Relaxed surfaces of FeNi3P10Si2 (P-1)

Miller indices refer to the conventional cell with roughly a = 6.7 Å, b = 6.7 Å, c = 6.7 Å, alpha = 109.5°, beta = 109.5°, gamma = 109.5°. A slab's termination, or an adsorbate's site, needn't be the most stable one. Unless it was free, the lattice is the bulk crystal's, which may come from another functional.

A (1-11) slab (3 Fe, 9 Ni, 30 P and 6 Si atoms), relaxed in r2SCAN with the first 16 atoms held:
48
Lattice="7.7294 0 0 0.0098 7.757 0 0 0 24.798" pbc="T T F"
P 2.687 0.005 11.003
P 5.035 0.009 10.991
P 3.849 2.782 11.011
P 3.857 5.036 11.055
Ni 1.945 1.968 11.816
Ni 5.81 1.968 11.816
Fe 1.95 5.846 11.816
Ni 5.815 5.846 11.816
P 0.041 1.154 12.62
P 1.203 3.93 12.628
P 6.585 3.927 12.64
P 0.043 6.657 12.577
P 2.738 6.601 13.745
Si 2.763 1.168 13.778
P 5.025 1.225 13.807
Si 5.001 6.658 13.774
P 1.127 3.896 7.302
P 6.641 3.897 7.257
P 7.728 1.073 7.573
P 0.048 6.737 7.553
Ni 1.942 1.977 7.989
Fe 5.827 1.982 7.981
Ni 5.838 5.831 7.978
Ni 1.937 5.807 8.052
P 2.759 0.021 8.667
P 5.02 0.046 8.662
P 3.903 2.782 8.672
P 3.909 5.027 8.705
P 6.561 2.699 9.844
Si 1.106 2.798 9.871
Si 6.599 4.987 9.868
P 1.13 5.081 9.956
P 1.147 3.924 14.902
P 6.596 3.886 14.91
P 7.734 6.689 14.913
P 0.008 1.168 14.968
Ni 1.94 2.008 15.731
Fe 5.84 1.997 15.734
Ni 5.851 5.849 15.732
Ni 1.931 5.87 15.717
P 3.916 2.907 15.976
P 3.884 4.94 16.136
P 4.94 0.066 16.324
P 2.823 0.06 16.54
Si 0.934 3.021 17.502
Si 6.835 4.825 17.507
P 6.515 2.661 17.931
P 1.262 5.197 17.901

A (-111) slab (3 Fe, 9 Ni, 30 P and 6 Si atoms), relaxed in r2SCAN with the first 16 atoms held:
48
Lattice="7.757 0 0 -0.023 7.8415 0 0 0 24.6475" pbc="T T F"
Si 2.746 0.001 10.935
P 3.854 2.784 10.98
P 3.886 5.067 11.007
P 5.048 7.809 10.966
Ni 1.936 1.958 11.752
Ni 5.814 1.958 11.752
Ni 1.924 5.879 11.752
Fe 5.803 5.879 11.752
P 0.017 1.133 12.523
P 6.558 3.949 12.537
P 7.72 6.691 12.497
Si 1.126 3.916 12.569
P 2.749 1.195 13.708
P 5.003 1.152 13.713
P 4.995 6.638 13.66
P 2.74 6.682 13.655
P 1.21 3.923 7.127
Si 6.718 3.92 7.354
P 7.641 6.788 7.54
P 7.674 1.066 7.581
Fe 1.812 2.014 7.99
Ni 5.803 2.016 8.05
Ni 1.828 5.843 8.028
Ni 5.808 5.822 8.07
P 2.657 0.026 8.593
Si 4.953 0.004 8.625
P 3.811 2.776 8.66
P 3.838 5.064 8.683
P 1.128 2.738 9.84
P 6.647 2.797 9.857
P 1.118 5.032 9.898
P 6.637 5.052 9.903
Si 6.646 3.908 14.832
P 0.013 6.705 14.837
P 0.056 1.134 14.871
P 1.18 3.899 14.874
Ni 5.846 1.942 15.602
Ni 1.949 5.886 15.599
Ni 5.868 5.89 15.603
Fe 1.973 1.938 15.661
P 3.895 2.88 15.9
P 3.934 4.925 15.853
Si 4.904 7.82 16.217
P 2.752 0.006 16.471
P 0.955 2.978 17.222
P 6.593 2.84 17.545
P 1.139 5.14 17.649
P 6.656 5.127 17.567

A (001) slab (2 Fe, 6 Ni, 20 P and 4 Si atoms), relaxed in r2SCAN with the first 13 atoms held:
32
Lattice="6.7358 0 0 2.2617 6.3367 0 0 0 24.356" pbc="T T F"
Ni 7.792 3.136 10.649
Ni 5.555 6.304 10.649
Si 3.481 5.831 11.443
P 6.613 1.393 11.488
P 6.625 4.711 11.778
P 3.503 1.111 12.578
P 2.181 2.937 12.612
Fe 5.506 1.536 13.403
P 5.3 3.737 13.363
Ni 3.269 4.704 13.403
P 7.974 5.671 13.443
P 2.095 0.135 14.194
P 0.773 1.96 14.228
P 8.036 4.394 7.119
P 6.783 6.214 7.209
Ni 5.6 1.63 8.04
Fe 3.322 4.744 7.995
P 0.788 0.579 8.112
P 3.734 2.702 8.235
P 6.717 3.418 8.659
P 5.384 5.204 8.664
P 2.258 1.593 9.518
Si 5.394 0.389 9.849
P 2.234 4.847 9.827
P 6.63 4.742 15.021
P 4.531 1.724 15.456
Si 3.222 3.749 15.587
Ni 3.226 0.015 16.039
Ni 7.72 3.116 16.032
Si 5.656 3.114 16.84
P 2.43 1.85 16.887
P 4.302 4.825 17.272

A (11-1) slab (3 Fe, 9 Ni, 30 P and 6 Si atoms), relaxed in r2SCAN:
48
Lattice="7.7294 0 0 0.0081 7.8416 0 0 0 25.7407" pbc="T T F"
P 5.105 2.297 6.873
P 2.83 2.371 6.944
Si 4.985 4.061 8.169
P 7.695 4.962 8.237
P 0.019 2.837 8.361
P 2.797 3.983 8.435
Fe 1.959 1.972 8.944
Ni 5.816 1.978 9.018
Ni 1.876 5.822 9.074
Ni 5.879 5.833 9.085
P 1.159 0.023 9.679
P 3.859 1.144 9.705
P 3.894 6.693 9.654
Si 6.62 7.827 9.845
P 1.186 2.746 10.914
P 6.613 2.771 10.936
P 1.15 5.02 10.997
P 6.603 5.058 11.009
P 3.834 1.121 11.996
P 3.892 6.631 11.975
Si 1.135 7.826 12.023
P 6.596 7.797 12.149
Ni 1.927 1.943 12.87
Ni 5.792 1.943 12.87
Ni 1.931 5.864 12.87
Fe 5.796 5.864 12.87
P 4.995 3.931 13.592
P 0.021 2.766 13.745
Si 2.727 3.903 13.718
P 7.7 5.097 13.765
P 2.712 6.708 14.744
P 4.989 6.671 14.731
P 2.668 1.14 14.826
P 4.971 1.116 14.805
Si 4.971 3.902 15.895
P 7.724 2.743 16.036
P 2.695 3.864 16.062
P 7.697 5.035 16.087
Ni 5.768 1.909 16.723
Ni 1.986 5.906 16.667
Ni 5.713 5.895 16.656
Fe 1.895 1.915 16.797
P 1.066 7.746 17.305
P 3.835 1.05 17.38
P 3.897 6.767 17.503
Si 6.607 7.667 17.572
P 1.024 1.516 18.797
P 6.478 1.59 18.867
